Relaxed crystal structures

Au2(SeO3)2(SeO4) (Cmc21), relaxed in r2SCAN+rVV10:
{"group": "Cmc2_1", "cell": {"a": 16.737, "b": 6.293, "c": 8.27}, "sites": [["Au", "8b", 0.1597, 0.0324, 0], ["Se", "4a", 0, 0.1352, 0.3441], ["Se", "8b", 0.1605, 0.4587, 0.6215], ["O", "4a", 0, 0.235, 0.524], ["O", "4a", 0, 0.2898, 0.1889], ["O", "8b", 0.0793, 0.0362, 0.8217], ["O", "8b", 0.1533, 0.3461, 0.9781], ["O", "8b", 0.1698, 0.2777, 0.4651], ["O", "8b", 0.2402, 0.0287, 0.1788]]}

Ba2W3O10 (C2/m), relaxed in r2SCAN+rVV10:
{"group": "C2/m", "cell": {"a": 18.615, "b": 5.86, "c": 7.997, "beta": 113.24}, "sites": [["Ba", "4i", 0.1049, 0, 0.7264], ["Ba", "4i", 0.2064, 0, 0.3141], ["W", "4g", 0, 0.2663, 0], ["W", "4i", 0.3148, 0, 0.9799], ["W", "4i", 0.4175, 0, 0.5225], ["O", "4e", 0.25, 0.25, 0], ["O", "4h", 0, 0.2901, 0.5], ["O", "4i", 0.0235, 0, 0.1694], ["O", "4i", 0.2704, 0, 0.7373], ["O", "4i", 0.3679, 0, 0.2498], ["O", "4i", 0.4707, 0, 0.7872], ["O", "8j", 0.1052, 0.2763, 0.0188], ["O", "8j", 0.1443, 0.2629, 0.4843]]}

KBaW3O10 (C2/m), no spin, relaxed in r2SCAN+rVV10:
{"group": "C2/m", "cell": {"a": 18.385, "b": 5.913, "c": 7.929, "beta": 112.9}, "sites": [["K", "4i", 0.102, 0, 0.7141], ["Ba", "4i", 0.2075, 0, 0.3197], ["W", "4g", 0, 0.263, 0], ["W", "4i", 0.3134, 0, 0.9773], ["W", "4i", 0.4157, 0, 0.5076], ["O", "4e", 0.25, 0.25, 0], ["O", "4h", 0, 0.2936, 0.5], ["O", "4i", 0.0252, 0, 0.1625], ["O", "4i", 0.2697, 0, 0.736], ["O", "4i", 0.365, 0, 0.247], ["O", "4i", 0.4731, 0, 0.7971], ["O", "8j", 0.1059, 0.2772, 0.0189], ["O", "8j", 0.1442, 0.2696, 0.4749]]}

Ba2Mo3O10 (C2/m), relaxed in r2SCAN+rVV10:
{"group": "C2/m", "cell": {"a": 18.533, "b": 5.858, "c": 8.018, "beta": 113.15}, "sites": [["Ba", "4i", 0.1052, 0, 0.7277], ["Ba", "4i", 0.2065, 0, 0.3097], ["Mo", "4g", 0, 0.2613, 0], ["Mo", "4i", 0.3153, 0, 0.9853], ["Mo", "4i", 0.4195, 0, 0.5332], ["O", "4e", 0.25, 0.25, 0], ["O", "4h", 0, 0.2914, 0.5], ["O", "4i", 0.0242, 0, 0.1701], ["O", "4i", 0.2731, 0, 0.7426], ["O", "4i", 0.3675, 0, 0.2451], ["O", "4i", 0.4709, 0, 0.7892], ["O", "8j", 0.1042, 0.274, 0.0189], ["O", "8j", 0.144, 0.2646, 0.4886]]}

Ti3Sn2O10 (Cmm2), relaxed in r2SCAN+rVV10:
{"group": "Cmm2", "cell": {"a": 6.573, "b": 6.578, "c": 15.282}, "sites": [["Ti", "2a", 0, 0, 0], ["Ti", "2a", 0, 0, 0.1921], ["Ti", "2a", 0, 0, 0.3917], ["Ti", "2a", 0, 0, 0.5911], ["Ti", "2b", 0, 0.5, 0.092], ["Ti", "2b", 0, 0.5, 0.6896], ["Sn", "2a", 0, 0, 0.791], ["Sn", "2b", 0, 0.5, 0.2895], ["Sn", "2b", 0, 0.5, 0.4928], ["Sn", "2b", 0, 0.5, 0.8948], ["O", "4d", 0.2969, 0, 0.3911], ["O", "4d", 0.2997, 0, 0.1871], ["O", "4d", 0.2996, 0, 0.5952], ["O", "4d", 0.3007, 0, 0.9995], ["O", "4d", 0.3087, 0, 0.7881], ["O", "4e", 0, 0.1878, 0.2908], ["O", "4e", 0, 0.1879, 0.4909], ["O", "4e", 0, 0.1913, 0.898], ["O", "4e", 0, 0.1946, 0.0937], ["O", "4e", 0, 0.1997, 0.686]]}

Sc2(SeO3)2(SeO4) (P21/c), relaxed in r2SCAN+rVV10:
{"group": "P2_1/c", "cell": {"a": 6.517, "b": 10.847, "c": 12.625, "beta": 104.15}, "sites": [["Sc", "4e", 0.2004, 0.16, 0.411], ["Sc", "4e", 0.2678, 0.7086, 0.5354], ["Se", "4e", 0.1389, 0.6471, 0.7787], ["Se", "4e", 0.2882, 0.1025, 0.0472], ["Se", "4e", 0.3224, 0.5316, 0.1526], ["O", "4e", 0.0722, 0.1968, 0.0056], ["O", "4e", 0.0836, 0.2195, 0.7727], ["O", "4e", 0.0883, 0.5095, 0.8185], ["O", "4e", 0.1243, 0.6309, 0.0858], ["O", "4e", 0.2251, 0.5274, 0.4756], ["O", "4e", 0.2775, 0.7277, 0.8808], ["O", "4e", 0.2881, 0.6305, 0.6913], ["O", "4e", 0.3188, 0.0745, 0.5568], ["O", "4e", 0.4132, 0.1802, 0.9618], ["O", "4e", 0.4882, 0.1334, 0.3651]]}

Sc2(SO4)(SeO3)2 (P21/c), no spin, relaxed in r2SCAN+rVV10:
{"group": "P2_1/c", "cell": {"a": 6.494, "b": 10.695, "c": 12.265, "beta": 105.11}, "sites": [["Sc", "4e", 0.1983, 0.1586, 0.4041], ["Sc", "4e", 0.2667, 0.7125, 0.5391], ["S", "4e", 0.1422, 0.6456, 0.7812], ["Se", "4e", 0.2921, 0.1028, 0.0469], ["Se", "4e", 0.3262, 0.5254, 0.1575], ["O", "4e", 0.0751, 0.1989, 0.0054], ["O", "4e", 0.0588, 0.2125, 0.7682], ["O", "4e", 0.0973, 0.5176, 0.8123], ["O", "4e", 0.1224, 0.6241, 0.089], ["O", "4e", 0.2232, 0.5298, 0.4747], ["O", "4e", 0.2636, 0.7146, 0.8812], ["O", "4e", 0.2766, 0.6376, 0.7002], ["O", "4e", 0.3295, 0.0762, 0.5553], ["O", "4e", 0.4134, 0.1798, 0.9568], ["O", "4e", 0.4867, 0.1339, 0.3551]]}
